Relaxed surfaces of In2AlN3 (Cmc21)

Miller indices refer to the conventional cell with roughly a = 10.3 Å, b = 5.9 Å, c = 5.5 Å. A slab's termination, or an adsorbate's site, needn't be the most stable one. Unless it was free, the lattice is the bulk crystal's, which may come from another functional.

A (100) slab (6 Al, 12 In and 18 N atoms), relaxed in r2SCAN:
36
Lattice="5.442 0 0 0 5.8736 0 0 0 27.8507" pbc="T T F"
N 4.873 1.071 7.242
N 2.152 4.803 7.242
In 2.811 0.908 7.317
In 0.09 4.966 7.317
Al 5.435 1.999 8.769
N 1.894 2.164 8.805
N 4.615 3.71 8.805
Al 2.714 3.875 8.769
N 4.886 1.075 10.359
N 2.165 4.799 10.359
In 2.708 1.021 10.485
In 5.429 4.852 10.485
In 5.429 1.915 12.269
In 2.708 3.958 12.269
N 2.16 1.871 12.385
N 4.881 4.002 12.385
N 4.622 0.775 13.925
Al 2.724 0.932 13.925
Al 0.003 4.942 13.925
N 1.901 5.098 13.925
N 2.16 1.871 15.466
N 4.881 4.002 15.466
In 5.429 1.915 15.581
In 2.708 3.958 15.581
In 2.708 1.021 17.366
In 5.429 4.852 17.366
N 4.886 1.075 17.491
N 2.165 4.799 17.491
N 1.894 2.164 19.046
N 4.615 3.71 19.046
Al 5.435 1.999 19.081
Al 2.714 3.875 19.081
In 2.811 0.908 20.534
In 0.09 4.966 20.534
N 4.873 1.071 20.608
N 2.152 4.803 20.608

A (310) slab (8 Al, 16 In and 24 N atoms), relaxed in r2SCAN:
48
Lattice="5.442 0 0 0 10.1816 0 0 0 24.5146" pbc="T T F"
N 2.186 3.415 7.152
In 0.151 3.426 7.46
N 2.166 10.044 7.482
N 1.857 6.99 7.556
In 0.126 10.088 7.585
Al 0.115 6.853 7.751
In 2.684 5.187 8.194
N 4.833 5.247 8.233
In 2.703 1.716 8.299
N 4.589 8.324 8.259
Al 2.682 8.459 8.279
N 4.86 1.707 8.487
N 2.165 8.504 10.148
Al 0.011 1.753 10.334
In 0.004 8.494 10.325
N 1.896 1.892 10.385
In 0.001 5.032 10.362
N 2.16 4.952 10.366
In 2.702 0.086 11.229
N 4.875 0.179 11.187
N 4.613 3.225 11.165
Al 2.713 3.371 11.218
In 2.698 6.797 11.322
N 4.873 6.782 11.473
N 2.152 3.417 13.042
In 5.419 3.401 13.192
Al 5.434 6.827 13.297
N 1.892 6.974 13.349
N 2.154 10.02 13.327
In 5.423 10.112 13.285
N 4.881 5.246 14.149
N 4.617 8.306 14.13
In 2.725 1.704 14.19
In 2.722 5.167 14.153
Al 2.732 8.445 14.181
N 4.886 1.694 14.367
N 2.139 8.491 16.027
Al 5.403 1.739 16.236
In 5.424 8.482 16.215
N 1.868 1.874 16.256
N 2.112 4.951 16.281
In 5.405 5.011 16.321
Al 2.836 3.346 16.764
In 2.847 0.11 16.93
N 4.887 0.155 17.033
N 4.578 3.208 16.958
In 2.872 6.772 17.054
N 4.907 6.784 17.363

A (110) slab (6 Al, 12 In and 18 N atoms), relaxed in r2SCAN with the first 12 atoms held:
36
Lattice="5.442 0 0 0 5.8879 0 0 0 28.0729" pbc="T T F"
In 2.719 2.035 12.274
N 4.89 2.153 12.261
Al 0.011 3.957 12.302
N 1.909 4.037 12.44
N 4.63 4.81 13.783
In 5.44 0.923 13.949
Al 2.732 4.889 13.921
N 2.169 0.805 13.963
N 2.169 4.018 15.502
In 5.44 3.947 15.597
In 2.719 1.941 15.717
N 4.89 1.87 15.812
N 4.864 5.05 7.126
In 2.811 5.117 7.309
N 1.858 1.06 7.405
Al 0.099 0.788 7.506
N 4.608 1.856 8.69
Al 2.708 1.951 8.795
In -0.001 3.839 8.781
N 2.162 3.753 8.846
N 2.174 1.092 10.422
In 0 0.998 10.54
In 2.719 4.891 10.621
N 4.895 4.8 10.699
Al 0.016 0.993 17.381
In 2.722 4.964 17.358
N 4.896 5.075 17.354
N 1.915 1.082 17.529
N 4.631 1.845 18.883
Al 2.73 1.918 19.052
N 2.167 3.722 19.06
In 0.005 3.834 19.075
In 0.118 0.833 20.55
N 2.173 1.058 20.619
In 2.854 4.971 20.669
N 4.907 4.769 20.937

A (010) slab (8 Al, 16 In and 24 N atoms), relaxed in r2SCAN:
48
Lattice="5.442 0 0 0 10.2064 0 0 0 24.5376" pbc="T T F"
N 4.608 0 7.244
N 4.889 3.561 7.479
N 4.889 6.646 7.479
In 2.853 3.438 7.627
In 2.853 6.769 7.627
Al 2.899 0 7.681
In 5.42 1.665 8.205
In 5.42 8.541 8.205
N 2.124 1.551 8.263
Al 5.417 5.103 8.347
N 2.124 8.656 8.263
N 1.885 5.103 8.555
N 4.611 5.103 10.118
Al 2.724 5.103 10.309
N 4.876 1.544 10.385
In 2.716 1.657 10.408
In 2.716 8.55 10.408
N 4.876 8.663 10.385
In 5.412 3.444 11.223
N 2.142 3.561 11.206
N 2.142 6.645 11.206
In 5.412 6.763 11.223
Al 5.425 0 11.307
N 1.884 0 11.501
N 4.605 0 13.037
Al 2.704 0 13.23
In 2.691 3.444 13.315
N 4.863 3.561 13.332
N 4.863 6.645 13.332
In 2.691 6.763 13.315
In 5.437 1.657 14.129
In 5.437 8.55 14.129
N 2.155 1.544 14.152
Al 0.003 5.103 14.229
N 2.155 8.663 14.152
N 1.89 5.103 14.419
N 4.606 5.103 15.983
Al 2.696 5.103 16.191
N 4.845 1.551 16.275
In 2.699 1.665 16.333
In 2.699 8.541 16.333
N 4.845 8.656 16.275
Al 0.178 0 16.857
In 0.132 3.438 16.911
In 0.132 6.769 16.911
N 2.168 3.561 17.058
N 2.168 6.646 17.058
N 1.887 0 17.293
